Relaxed structures: P-62m TaN(10-10) on F-43m BeTe(110)

6 cells of TaN(10-10) on 4 of BeTe(110), with [0001] along [001]; the film is strained by +2.5% and −2.8% in the plane and −0.2% along its normal. The learned potential PET-MAD placed the film on the substrate, for up to three pairs of terminations. DFT then relaxed up to 6 Å on each side of the interface, with the rest of the substrate held and the rest of the film rigid, and the same atoms of each slab alone.

The interface (40 Be, 54 N, 54 Ta and 40 Te atoms), relaxed in r2SCAN+rVV10:
188
Lattice="0 5.6448 0 -15.966 0 0 0 0 46.08" pbc="T T F"
Te -15.961 1.301 6.903
Te -11.969 1.301 6.903
Te -7.978 1.301 6.903
Te -3.986 1.301 6.903
Be -13.965 2.413 7.544
Be -9.974 2.413 7.544
Be -5.982 2.413 7.544
Be -1.99 2.413 7.544
Be -15.964 0.013 8.984
Be -11.972 0.013 8.984
Be -7.981 0.013 8.984
Be -3.989 0.013 8.984
Te -13.968 4.237 9.067
Te -9.976 4.237 9.067
Te -5.985 4.237 9.067
Te -1.993 4.237 9.067
Te -15.964 1.399 11.031
Te -11.973 1.399 11.031
Te -7.981 1.399 11.031
Te -3.989 1.399 11.031
Be -13.968 2.812 11.057
Be -9.977 2.812 11.057
Be -5.985 2.812 11.057
Be -1.994 2.812 11.057
Be -11.975 0 13.028
Be -7.983 0 13.028
Be -3.991 0 13.028
Be 0 0 13.028
Te -13.97 4.234 13.028
Te -9.979 4.234 13.028
Te -5.987 4.234 13.028
Te -1.996 4.234 13.028
Te -11.975 1.411 15.023
Te -7.983 1.411 15.023
Te -3.991 1.411 15.023
Te 0 1.411 15.023
Be -13.97 2.822 15.023
Be -9.979 2.822 15.023
Be -5.987 2.822 15.023
Be -1.996 2.822 15.023
Be -11.975 0 17.019
Be -7.983 0 17.019
Be -3.991 0 17.019
Be 0 0 17.019
Te -13.97 4.234 17.019
Te -9.979 4.234 17.019
Te -5.987 4.234 17.019
Te -1.996 4.234 17.019
Te -11.975 1.411 19.015
Te -7.983 1.411 19.015
Te -3.991 1.411 19.015
Te 0 1.411 19.015
Be -13.97 2.822 19.015
Be -9.979 2.822 19.015
Be -5.987 2.822 19.015
Be -1.996 2.822 19.015
Be -3.98 0.019 21.045
Te -9.974 4.227 20.973
Te -5.987 4.243 20.998
Te -1.99 4.235 21.029
Te -13.995 4.269 20.994
Be -11.965 5.607 20.958
Be -8.002 5.624 20.998
Be -0.013 0.06 21.076
Be -5.95 2.615 22.764
Be -2.001 2.611 22.832
Be -14.011 2.732 22.835
Te -11.98 1.458 22.861
Te -8.031 1.391 23.011
Be -10.021 2.914 23.004
Te -4.007 1.277 23.119
Te -15.944 1.335 23.17
Te -10.058 4.505 24.927
Be -12.019 0.404 24.964
Te -6.415 3.837 24.995
Te -13.445 3.877 25.1
Be -7.93 0.264 25.203
Te -2.205 3.879 25.157
Be -15.245 3.835 26.525
Be -4.36 3.83 26.497
Ta -11.922 2.35 27.265
Ta -11.889 5.208 27.32
Ta -6.618 2.361 27.407
Ta -1.45 2.436 27.474
N -15.428 2.478 27.467
N -4.626 2.457 27.488
N -15.433 5.164 27.484
Ta -6.609 5.25 27.454
N -4.604 5.168 27.5
Ta -1.449 5.22 27.481
N -10.027 2.384 27.563
N -9.995 5.212 27.627
Ta -14.775 0.99 28.823
Ta -9.456 0.983 28.945
Ta -4.123 0.988 28.893
Ta -9.46 3.796 28.941
N -13.1 2.385 29.026
Ta -14.766 3.811 28.97
Ta -4.099 3.81 29.02
N -7.777 2.389 29.111
N -13.119 5.222 29.055
N -7.784 5.216 29.137
N -2.494 2.392 29.21
N -2.495 5.234 29.216
N -15.79 2.381 30.178
N -10.501 2.387 30.209
N -5.163 2.381 30.199
N -15.792 5.237 30.182
N -10.5 5.218 30.219
N -5.164 5.23 30.201
Ta -12.114 0.981 30.371
Ta -6.768 0.982 30.405
Ta -1.436 0.988 30.436
Ta -12.104 3.804 30.381
Ta -6.768 3.803 30.411
Ta -1.431 3.809 30.437
Ta -14.751 2.39 31.925
N -12.695 2.392 31.899
Ta -9.438 2.392 31.931
N -7.372 2.394 31.914
Ta -4.11 2.39 31.937
N -2.042 2.397 31.926
Ta -14.751 5.219 31.926
N -12.695 5.218 31.901
Ta -9.436 5.213 31.934
N -7.37 5.216 31.916
Ta -4.11 5.218 31.938
N -2.042 5.219 31.927
Ta -12.115 0.986 33.421
Ta -6.793 0.986 33.421
Ta -1.471 0.986 33.421
Ta -12.115 3.808 33.421
Ta -6.793 3.808 33.421
Ta -1.471 3.808 33.421
N -15.822 2.388 33.673
N -10.5 2.388 33.673
N -5.178 2.388 33.673
N -15.822 5.21 33.673
N -10.5 5.21 33.673
N -5.178 5.21 33.673
N -13.162 2.386 34.657
N -7.84 2.386 34.657
N -2.518 2.386 34.657
N -13.162 5.209 34.657
N -7.84 5.209 34.657
N -2.518 5.209 34.657
Ta -14.772 0.979 34.917
Ta -9.45 0.979 34.917
Ta -4.128 0.979 34.917
Ta -14.772 3.801 34.917
Ta -9.45 3.801 34.917
Ta -4.128 3.801 34.917
N -15.353 2.389 36.43
Ta -12.096 2.386 36.394
N -10.031 2.389 36.43
Ta -6.774 2.386 36.394
N -4.709 2.389 36.43
Ta -1.452 2.386 36.394
N -15.353 5.212 36.43
Ta -12.096 5.209 36.394
N -10.031 5.212 36.43
Ta -6.774 5.209 36.394
N -4.709 5.212 36.43
Ta -1.452 5.209 36.394
Ta -14.717 0.979 37.92
Ta -9.395 0.979 37.92
Ta -4.073 0.979 37.92
Ta -14.717 3.802 37.92
Ta -9.395 3.802 37.92
Ta -4.073 3.802 37.92
N -13.11 2.39 38.252
N -7.788 2.39 38.252
N -2.466 2.39 38.252
N -13.11 5.213 38.252
N -7.788 5.213 38.252
N -2.466 5.213 38.252
Ta -11.878 0.983 39.194
Ta -6.556 0.983 39.194
Ta -1.234 0.983 39.194
N -15.709 2.39 39.195
N -10.387 2.39 39.195
N -5.065 2.39 39.195
Ta -11.878 3.805 39.194
Ta -6.556 3.805 39.194
Ta -1.234 3.805 39.194
N -15.709 5.212 39.195
N -10.387 5.212 39.195
N -5.065 5.212 39.195

The strained slab of P-62m TaN(10-10) alone (54 N and 54 Ta atoms), relaxed in r2SCAN+rVV10:
108
Lattice="0 5.6448 0 -15.966 0 0 0 0 25.6" pbc="T T F"
Ta -11.981 2.385 6.941
Ta -6.659 2.385 6.941
Ta -1.337 2.385 6.94
Ta -11.981 5.207 6.941
Ta -6.659 5.207 6.94
Ta -1.337 5.207 6.94
N -15.392 2.385 7.02
N -10.07 2.385 7.02
N -4.748 2.385 7.02
N -15.393 5.207 7.02
N -10.07 5.207 7.02
N -4.748 5.207 7.02
Ta -14.795 0.974 8.395
Ta -9.473 0.974 8.395
Ta -4.151 0.974 8.395
Ta -14.795 3.796 8.395
Ta -9.473 3.796 8.395
Ta -4.151 3.796 8.395
N -13.122 2.385 8.623
N -7.8 2.385 8.623
N -2.478 2.385 8.623
N -13.123 5.207 8.623
N -7.8 5.207 8.623
N -2.478 5.207 8.623
N -15.813 2.385 9.693
N -10.491 2.385 9.693
N -5.169 2.385 9.693
N -15.813 5.207 9.693
N -10.491 5.207 9.693
N -5.169 5.207 9.693
Ta -12.104 0.974 9.906
Ta -6.782 0.974 9.906
Ta -1.46 0.974 9.906
Ta -12.104 3.796 9.906
Ta -6.782 3.796 9.906
Ta -1.46 3.796 9.906
Ta -14.761 2.383 11.421
N -12.698 2.386 11.409
Ta -9.439 2.383 11.421
N -7.376 2.386 11.409
Ta -4.117 2.383 11.421
N -2.054 2.386 11.409
Ta -14.761 5.205 11.421
N -12.698 5.208 11.409
Ta -9.439 5.205 11.421
N -7.376 5.208 11.409
Ta -4.117 5.205 11.421
N -2.054 5.208 11.409
Ta -12.116 0.976 12.913
Ta -6.794 0.976 12.913
Ta -1.472 0.976 12.913
Ta -12.116 3.799 12.913
Ta -6.794 3.799 12.913
Ta -1.472 3.799 12.913
N -15.823 2.379 13.164
N -10.501 2.379 13.164
N -5.179 2.379 13.164
N -15.823 5.201 13.164
N -10.501 5.201 13.164
N -5.179 5.201 13.164
N -13.163 2.377 14.149
N -7.841 2.377 14.149
N -2.519 2.377 14.149
N -13.163 5.2 14.149
N -7.841 5.2 14.149
N -2.519 5.2 14.149
Ta -14.773 0.969 14.409
Ta -9.451 0.969 14.409
Ta -4.129 0.969 14.409
Ta -14.773 3.792 14.409
Ta -9.451 3.792 14.409
Ta -4.129 3.792 14.409
N -15.354 2.38 15.922
Ta -12.097 2.377 15.885
N -10.032 2.38 15.922
Ta -6.775 2.377 15.885
N -4.71 2.38 15.922
Ta -1.453 2.377 15.885
N -15.354 5.203 15.922
Ta -12.097 5.2 15.885
N -10.032 5.203 15.922
Ta -6.775 5.2 15.885
N -4.71 5.203 15.922
Ta -1.453 5.2 15.885
Ta -14.718 0.97 17.412
Ta -9.396 0.97 17.412
Ta -4.074 0.97 17.412
Ta -14.718 3.792 17.412
Ta -9.396 3.792 17.412
Ta -4.074 3.792 17.412
N -13.111 2.381 17.744
N -7.789 2.381 17.744
N -2.467 2.381 17.744
N -13.111 5.204 17.744
N -7.789 5.204 17.744
N -2.467 5.204 17.744
Ta -11.879 0.974 18.686
Ta -6.557 0.974 18.686
Ta -1.235 0.974 18.686
N -15.71 2.381 18.687
N -10.388 2.381 18.687
N -5.066 2.381 18.687
Ta -11.879 3.796 18.686
Ta -6.557 3.796 18.686
Ta -1.235 3.796 18.686
N -15.71 5.203 18.687
N -10.388 5.203 18.687
N -5.066 5.203 18.687

The interface (40 Be, 54 N, 54 Ta and 40 Te atoms), relaxed in r2SCAN+rVV10:
188
Lattice="0 5.6448 0 -15.966 0 0 0 0 46.08" pbc="T T F"
Te -15.961 1.301 7.009
Te -11.969 1.301 7.009
Te -7.978 1.301 7.009
Te -3.986 1.301 7.009
Be -13.965 2.413 7.65
Be -9.974 2.413 7.65
Be -5.982 2.413 7.65
Be -1.99 2.413 7.65
Be -15.964 0.013 9.09
Be -11.972 0.013 9.09
Be -7.981 0.013 9.09
Be -3.989 0.013 9.09
Te -13.968 4.237 9.173
Te -9.976 4.237 9.173
Te -5.985 4.237 9.173
Te -1.993 4.237 9.173
Te -15.964 1.399 11.137
Te -11.973 1.399 11.137
Te -7.981 1.399 11.137
Te -3.989 1.399 11.137
Be -13.968 2.812 11.164
Be -9.977 2.812 11.164
Be -5.985 2.812 11.164
Be -1.994 2.812 11.164
Be -11.975 0 13.134
Be -7.983 0 13.134
Be -3.991 0 13.134
Be 0 0 13.134
Te -13.97 4.234 13.134
Te -9.979 4.234 13.134
Te -5.987 4.234 13.134
Te -1.996 4.234 13.134
Te -11.975 1.411 15.13
Te -7.983 1.411 15.13
Te -3.991 1.411 15.13
Te 0 1.411 15.13
Be -13.97 2.822 15.13
Be -9.979 2.822 15.13
Be -5.987 2.822 15.13
Be -1.996 2.822 15.13
Be -11.975 0 17.125
Be -7.983 0 17.125
Be -3.991 0 17.125
Be 0 0 17.125
Te -13.97 4.234 17.125
Te -9.979 4.234 17.125
Te -5.987 4.234 17.125
Te -1.996 4.234 17.125
Te -11.975 1.411 19.121
Te -7.983 1.411 19.121
Te -3.991 1.411 19.121
Te 0 1.411 19.121
Be -13.97 2.822 19.121
Be -9.979 2.822 19.121
Be -5.987 2.822 19.121
Be -1.996 2.822 19.121
Te -9.992 4.275 21.037
Be -11.982 0.055 21.117
Te -5.976 4.206 21.071
Te -13.996 4.319 21.085
Be -8 5.618 21.078
Be -3.976 5.574 21.13
Be -0.012 0.049 21.21
Te -1.98 4.18 21.178
Be -5.939 2.562 22.834
Te -8.02 1.407 23.031
Te -11.998 1.634 22.99
Be -2.03 2.68 23.124
Be -13.976 2.978 23.081
Be -9.979 2.964 23.057
Te -4.015 1.154 23.254
Te -15.898 1.466 23.332
Te -6.315 3.905 24.813
Te -10.036 4.622 24.811
Be -12.004 0.404 24.978
Te -13.766 4.37 25.098
Be -7.86 0.207 25.175
Te -2.532 3.645 25.289
Be -15.514 0.378 25.65
Be -4.341 5.584 25.714
N -4.81 0.555 27.221
Ta -6.465 2.006 27.203
Ta -11.753 4.802 27.186
N -15.469 0.63 27.315
Ta -11.717 1.963 27.285
Ta -1.173 2.013 27.266
Ta -1.136 4.831 27.323
Ta -6.473 4.851 27.304
N -15.61 3.404 27.488
N -4.902 3.384 27.507
N -10.224 0.583 27.552
N -10.242 3.352 27.589
N -12.911 0.578 28.334
N -12.933 3.387 28.329
N -7.612 3.397 28.339
N -7.585 0.605 28.411
N -2.291 0.589 28.366
N -2.306 3.396 28.421
Ta -14.511 2.004 28.657
Ta -9.185 1.99 28.728
Ta -3.882 1.995 28.665
Ta -14.488 4.818 28.651
Ta -9.199 4.809 28.726
Ta -3.882 4.791 28.692
N -15.113 0.581 30.139
Ta -11.866 0.573 30.127
Ta -11.865 3.4 30.123
Ta -6.54 3.405 30.139
Ta -1.217 3.401 30.148
N -9.789 0.574 30.211
Ta -6.545 0.586 30.173
N -4.476 0.579 30.156
Ta -1.224 0.581 30.155
N -15.108 3.405 30.16
N -9.79 3.404 30.216
N -4.48 3.393 30.188
Ta -14.517 1.99 31.659
Ta -9.194 1.989 31.693
Ta -3.88 1.986 31.673
Ta -14.522 4.813 31.656
Ta -9.194 4.81 31.693
Ta -3.878 4.811 31.674
N -12.904 0.581 31.901
N -7.585 0.581 31.932
N -2.266 0.581 31.916
N -12.899 3.404 31.9
N -7.575 3.404 31.913
N -2.264 3.402 31.916
N -15.568 0.574 32.903
N -10.246 0.574 32.903
N -4.924 0.574 32.903
N -15.568 3.397 32.903
N -10.246 3.397 32.903
N -4.924 3.397 32.903
Ta -11.861 1.995 33.155
Ta -6.539 1.995 33.155
Ta -1.217 1.995 33.155
Ta -11.861 4.818 33.155
Ta -6.539 4.818 33.155
Ta -1.217 4.818 33.155
Ta -14.494 0.58 34.64
Ta -9.172 0.58 34.64
Ta -3.85 0.58 34.64
Ta -14.494 3.402 34.64
Ta -9.172 3.402 34.64
Ta -3.85 3.402 34.64
N -12.449 0.582 34.666
N -7.127 0.582 34.666
N -1.805 0.582 34.666
N -12.449 3.404 34.666
N -7.127 3.404 34.666
N -1.805 3.404 34.666
Ta -11.844 1.994 36.159
Ta -6.522 1.994 36.159
Ta -1.2 1.994 36.159
Ta -11.844 4.816 36.159
Ta -6.522 4.816 36.159
Ta -1.2 4.816 36.159
N -15.545 0.581 36.365
N -10.223 0.581 36.365
N -4.901 0.581 36.365
N -15.545 3.403 36.365
N -10.223 3.403 36.365
N -4.901 3.403 36.365
N -12.862 0.58 37.463
N -7.54 0.58 37.463
N -2.218 0.58 37.463
N -12.862 3.403 37.463
N -7.54 3.403 37.463
N -2.218 3.403 37.463
Ta -14.541 1.994 37.674
Ta -9.219 1.994 37.674
Ta -3.897 1.994 37.674
Ta -14.541 4.816 37.674
Ta -9.219 4.816 37.674
Ta -3.897 4.816 37.674
N -15.18 0.582 39.05
N -9.858 0.582 39.05
N -4.536 0.582 39.05
N -15.18 3.404 39.05
N -9.858 3.404 39.05
N -4.536 3.404 39.05
Ta -11.746 0.583 39.154
Ta -6.424 0.583 39.154
Ta -1.102 0.583 39.154
Ta -11.746 3.405 39.154
Ta -6.424 3.405 39.154
Ta -1.102 3.405 39.154

The strained slab of P-62m TaN(10-10) alone (54 N and 54 Ta atoms), relaxed in r2SCAN+rVV10:
108
Lattice="0 5.6448 0 -15.966 0 0 0 0 25.6" pbc="T T F"
Ta -11.707 1.973 6.87
Ta -6.385 1.973 6.87
Ta -1.063 1.973 6.87
Ta -11.707 4.795 6.87
Ta -6.385 4.795 6.87
Ta -1.063 4.795 6.87
N -15.537 0.561 7.001
N -10.216 0.561 7.001
N -4.894 0.561 7.001
N -15.538 3.383 7.001
N -10.216 3.383 7.001
N -4.894 3.383 7.001
N -12.914 0.561 7.871
N -7.592 0.561 7.871
N -2.27 0.561 7.871
N -12.914 3.384 7.871
N -7.592 3.384 7.871
N -2.27 3.384 7.871
Ta -14.482 1.972 8.215
Ta -9.16 1.972 8.215
Ta -3.838 1.972 8.215
Ta -14.482 4.795 8.215
Ta -9.16 4.795 8.215
Ta -3.838 4.795 8.215
N -15.1 0.561 9.709
Ta -11.846 0.562 9.68
N -9.778 0.561 9.709
Ta -6.524 0.562 9.68
N -4.456 0.561 9.709
Ta -1.202 0.562 9.68
N -15.1 3.383 9.709
Ta -11.846 3.384 9.68
N -9.778 3.383 9.709
Ta -6.524 3.384 9.68
N -4.456 3.383 9.709
Ta -1.202 3.384 9.68
Ta -14.495 1.971 11.204
Ta -9.173 1.971 11.205
Ta -3.851 1.971 11.205
Ta -14.495 4.794 11.205
Ta -9.173 4.794 11.205
Ta -3.851 4.794 11.204
N -12.88 0.563 11.449
N -7.558 0.563 11.449
N -2.236 0.563 11.449
N -12.88 3.385 11.449
N -7.558 3.385 11.449
N -2.236 3.385 11.449
N -15.541 0.556 12.437
N -10.22 0.556 12.437
N -4.897 0.556 12.437
N -15.541 3.379 12.437
N -10.22 3.379 12.437
N -4.897 3.379 12.437
Ta -11.835 1.977 12.69
Ta -6.513 1.977 12.69
Ta -1.191 1.977 12.69
Ta -11.835 4.8 12.69
Ta -6.513 4.8 12.69
Ta -1.191 4.8 12.69
Ta -14.467 0.562 14.174
N -12.422 0.564 14.2
Ta -9.145 0.562 14.174
N -7.1 0.564 14.2
Ta -3.823 0.562 14.174
N -1.778 0.564 14.2
Ta -14.467 3.384 14.174
N -12.422 3.387 14.2
Ta -9.145 3.384 14.174
N -7.1 3.387 14.2
Ta -3.823 3.384 14.174
N -1.778 3.387 14.2
Ta -11.817 1.976 15.694
Ta -6.495 1.976 15.694
Ta -1.173 1.976 15.694
Ta -11.817 4.798 15.694
Ta -6.495 4.798 15.694
Ta -1.173 4.798 15.694
N -15.518 0.563 15.899
N -10.196 0.563 15.899
N -4.874 0.563 15.899
N -15.518 3.386 15.899
N -10.196 3.386 15.899
N -4.874 3.386 15.899
N -12.835 0.562 16.998
N -7.513 0.562 16.998
N -2.191 0.562 16.998
N -12.835 3.385 16.998
N -7.513 3.385 16.998
N -2.191 3.385 16.998
Ta -14.514 1.976 17.209
Ta -9.192 1.976 17.209
Ta -3.87 1.976 17.209
Ta -14.514 4.799 17.209
Ta -9.192 4.799 17.209
Ta -3.87 4.799 17.209
N -15.153 0.564 18.584
N -9.831 0.564 18.584
N -4.509 0.564 18.584
N -15.153 3.387 18.584
N -9.831 3.387 18.584
N -4.509 3.387 18.584
Ta -11.719 0.565 18.689
Ta -6.397 0.565 18.689
Ta -1.075 0.565 18.689
Ta -11.719 3.388 18.689
Ta -6.397 3.388 18.689
Ta -1.075 3.388 18.689

The interface (40 Be, 54 N, 54 Ta and 40 Te atoms), relaxed in r2SCAN+rVV10:
188
Lattice="0 5.6448 0 -15.966 0 0 0 0 46.08" pbc="T T F"
Te -15.961 1.301 6.828
Te -11.969 1.301 6.828
Te -7.978 1.301 6.828
Te -3.986 1.301 6.828
Be -13.965 2.413 7.469
Be -9.974 2.413 7.469
Be -5.982 2.413 7.469
Be -1.99 2.413 7.469
Be -15.964 0.013 8.91
Be -11.972 0.013 8.91
Be -7.981 0.013 8.91
Be -3.989 0.013 8.91
Te -13.968 4.237 8.992
Te -9.976 4.237 8.992
Te -5.985 4.237 8.992
Te -1.993 4.237 8.992
Te -15.964 1.399 10.957
Te -11.973 1.399 10.957
Te -7.981 1.399 10.957
Te -3.989 1.399 10.957
Be -13.968 2.812 10.983
Be -9.977 2.812 10.983
Be -5.985 2.812 10.983
Be -1.994 2.812 10.983
Be -11.975 0 12.953
Be -7.983 0 12.953
Be -3.991 0 12.953
Be 0 0 12.953
Te -13.97 4.234 12.953
Te -9.979 4.234 12.953
Te -5.987 4.234 12.953
Te -1.996 4.234 12.953
Te -11.975 1.411 14.949
Te -7.983 1.411 14.949
Te -3.991 1.411 14.949
Te 0 1.411 14.949
Be -13.97 2.822 14.949
Be -9.979 2.822 14.949
Be -5.987 2.822 14.949
Be -1.996 2.822 14.949
Be -11.975 0 16.945
Be -7.983 0 16.945
Be -3.991 0 16.945
Be 0 0 16.945
Te -13.97 4.234 16.945
Te -9.979 4.234 16.945
Te -5.987 4.234 16.945
Te -1.996 4.234 16.945
Te -11.975 1.411 18.94
Te -7.983 1.411 18.94
Te -3.991 1.411 18.94
Te 0 1.411 18.94
Be -13.97 2.822 18.94
Be -9.979 2.822 18.94
Be -5.987 2.822 18.94
Be -1.996 2.822 18.94
Be -7.965 0.015 20.913
Te -5.99 4.237 20.863
Te -1.966 4.217 20.925
Te -9.983 4.289 20.914
Be -3.989 5.576 20.872
Be -15.944 0.003 20.968
Be -11.97 0.015 20.988
Te -13.941 4.199 20.985
Be -1.923 2.609 22.732
Te -3.994 1.335 22.825
Te -7.981 1.562 22.81
Be -14.011 2.611 22.862
Be -9.94 2.894 22.856
Be -5.951 2.915 22.892
Te -15.962 1.229 23.041
Te -11.87 1.391 23.1
Te -6.07 4.764 24.546
Te -2.871 3.663 24.812
Be -8.119 0.387 24.858
Te -14.19 3.915 24.994
Te -9.637 4.132 24.981
Be -3.916 0.303 25.153
Be -11.252 0.251 25.272
Be -15.924 4.851 26.408
N -0.81 0.609 26.845
N -11.61 0.68 26.772
N -6.196 3.382 27.002
N -11.632 3.458 26.967
N -0.795 3.525 26.953
N -6.186 0.69 27.057
Ta -7.637 2.025 27.129
Ta -2.227 2.052 27.083
Ta -7.639 4.908 27.075
Ta -13.049 2.106 27.17
Ta -13.026 4.894 27.24
Ta -2.356 4.94 27.157
Ta -10.485 0.654 28.53
N -8.444 0.637 28.561
Ta -5.083 0.641 28.63
Ta -15.745 0.665 28.604
N -13.68 0.677 28.641
N -3.022 0.696 28.584
Ta -10.495 3.487 28.577
N -8.452 3.475 28.552
Ta -5.12 3.503 28.604
N -3.046 3.468 28.55
Ta -15.767 3.478 28.651
N -13.719 3.476 28.652
Ta -13.136 2.073 30.127
Ta -7.858 2.063 30.077
Ta -2.498 2.08 30.085
Ta -13.131 4.898 30.135
Ta -7.843 4.885 30.077
Ta -2.498 4.898 30.099
N -11.5 0.664 30.334
N -6.223 0.658 30.346
N -6.227 3.478 30.343
N -0.872 0.66 30.356
N -11.517 3.481 30.361
N -0.893 3.49 30.38
N -8.872 0.654 31.333
N -3.555 0.663 31.33
N -8.876 3.479 31.332
N -3.559 3.483 31.331
N -14.195 0.662 31.352
N -14.2 3.483 31.353
Ta -15.809 2.074 31.596
Ta -10.482 2.07 31.588
Ta -5.173 2.072 31.577
Ta -15.806 4.899 31.597
Ta -10.481 4.896 31.587
Ta -5.17 4.895 31.578
Ta -13.133 0.652 33.087
N -11.078 0.667 33.089
Ta -7.811 0.652 33.087
N -5.756 0.667 33.089
Ta -2.489 0.652 33.087
N -0.434 0.667 33.089
Ta -13.133 3.475 33.087
N -11.078 3.489 33.089
Ta -7.811 3.475 33.087
N -5.756 3.489 33.089
Ta -2.489 3.475 33.087
N -0.434 3.489 33.089
Ta -15.807 2.074 34.597
Ta -10.485 2.074 34.597
Ta -5.163 2.074 34.597
Ta -15.807 4.897 34.597
Ta -10.485 4.897 34.597
Ta -5.163 4.897 34.597
N -14.191 0.659 34.826
N -8.869 0.659 34.826
N -3.547 0.659 34.826
N -14.191 3.481 34.826
N -8.869 3.481 34.826
N -3.547 3.481 34.826
N -11.518 0.66 35.857
N -6.196 0.66 35.857
N -0.874 0.66 35.857
N -11.518 3.483 35.857
N -6.196 3.483 35.857
N -0.874 3.483 35.857
Ta -13.14 2.072 36.058
Ta -7.818 2.072 36.058
Ta -2.496 2.072 36.058
Ta -13.14 4.894 36.058
Ta -7.818 4.894 36.058
Ta -2.496 4.894 36.058
Ta -15.762 0.66 37.622
N -13.711 0.66 37.582
Ta -10.44 0.66 37.622
N -8.389 0.66 37.582
Ta -5.118 0.66 37.622
N -3.067 0.66 37.582
Ta -15.762 3.482 37.622
N -13.711 3.482 37.582
Ta -10.44 3.482 37.622
N -8.389 3.482 37.582
Ta -5.118 3.482 37.622
N -3.067 3.482 37.582
Ta -12.884 2.073 38.935
Ta -7.562 2.073 38.935
Ta -2.24 2.073 38.935
Ta -12.884 4.895 38.935
Ta -7.562 4.895 38.935
Ta -2.24 4.895 38.935
N -11.517 0.66 39.267
N -6.195 0.66 39.267
N -0.873 0.66 39.267
N -11.517 3.483 39.267
N -6.195 3.483 39.267
N -0.873 3.483 39.267

The strained slab of P-62m TaN(10-10) alone (54 N and 54 Ta atoms), relaxed in r2SCAN+rVV10:
108
Lattice="0 5.6448 0 -15.966 0 0 0 0 25.6" pbc="T T F"
N -11.685 0.642 6.564
N -6.364 0.641 6.564
N -1.042 0.641 6.564
N -11.685 3.464 6.564
N -6.364 3.464 6.563
N -1.041 3.464 6.564
Ta -12.973 2.053 6.964
Ta -7.651 2.053 6.964
Ta -2.329 2.053 6.964
Ta -12.972 4.875 6.964
Ta -7.65 4.875 6.964
Ta -2.328 4.875 6.964
Ta -15.814 0.642 8.227
Ta -10.492 0.642 8.227
Ta -5.17 0.642 8.227
Ta -15.814 3.464 8.227
Ta -10.492 3.464 8.227
Ta -5.17 3.464 8.227
N -13.774 0.641 8.363
N -8.452 0.641 8.363
N -3.13 0.641 8.364
N -13.774 3.464 8.363
N -8.452 3.464 8.363
N -3.13 3.464 8.364
Ta -13.17 2.052 9.838
Ta -7.848 2.052 9.838
Ta -2.526 2.052 9.838
Ta -13.17 4.875 9.838
Ta -7.848 4.875 9.838
Ta -2.526 4.875 9.838
N -11.523 0.642 10.028
N -6.201 0.642 10.028
N -0.879 0.642 10.028
N -11.523 3.465 10.028
N -6.201 3.465 10.028
N -0.879 3.465 10.028
N -14.221 0.641 11.064
N -8.899 0.641 11.064
N -3.577 0.641 11.064
N -14.221 3.463 11.064
N -8.899 3.463 11.064
N -3.577 3.463 11.064
Ta -15.827 2.055 11.288
Ta -10.505 2.055 11.288
Ta -5.183 2.055 11.288
Ta -15.827 4.877 11.288
Ta -10.505 4.877 11.288
Ta -5.183 4.877 11.288
Ta -13.149 0.634 12.797
N -11.094 0.648 12.8
Ta -7.827 0.634 12.797
N -5.772 0.648 12.8
Ta -2.505 0.634 12.797
N -0.45 0.648 12.8
Ta -13.149 3.456 12.797
N -11.094 3.471 12.8
Ta -7.827 3.456 12.797
N -5.772 3.471 12.8
Ta -2.505 3.456 12.797
N -0.45 3.471 12.8
Ta -15.823 2.056 14.308
Ta -10.501 2.056 14.308
Ta -5.179 2.056 14.308
Ta -15.823 4.878 14.308
Ta -10.501 4.878 14.308
Ta -5.179 4.878 14.308
N -14.207 0.64 14.537
N -8.885 0.64 14.537
N -3.563 0.64 14.537
N -14.207 3.463 14.537
N -8.885 3.463 14.537
N -3.563 3.463 14.537
N -11.534 0.642 15.567
N -6.213 0.642 15.567
N -0.89 0.642 15.567
N -11.534 3.464 15.567
N -6.213 3.464 15.567
N -0.89 3.464 15.567
Ta -13.156 2.053 15.769
Ta -7.834 2.053 15.769
Ta -2.512 2.053 15.769
Ta -13.156 4.876 15.769
Ta -7.834 4.876 15.769
Ta -2.512 4.876 15.769
Ta -15.778 0.641 17.333
N -13.727 0.641 17.293
Ta -10.456 0.641 17.333
N -8.405 0.641 17.293
Ta -5.134 0.641 17.333
N -3.083 0.641 17.293
Ta -15.778 3.464 17.333
N -13.727 3.464 17.293
Ta -10.456 3.464 17.333
N -8.405 3.464 17.293
Ta -5.134 3.464 17.333
N -3.083 3.464 17.293
Ta -12.9 2.054 18.646
Ta -7.578 2.054 18.646
Ta -2.256 2.054 18.646
Ta -12.9 4.876 18.646
Ta -7.578 4.876 18.646
Ta -2.256 4.876 18.646
N -11.533 0.642 18.978
N -6.211 0.642 18.978
N -0.889 0.642 18.978
N -11.533 3.464 18.978
N -6.211 3.464 18.978
N -0.889 3.464 18.978
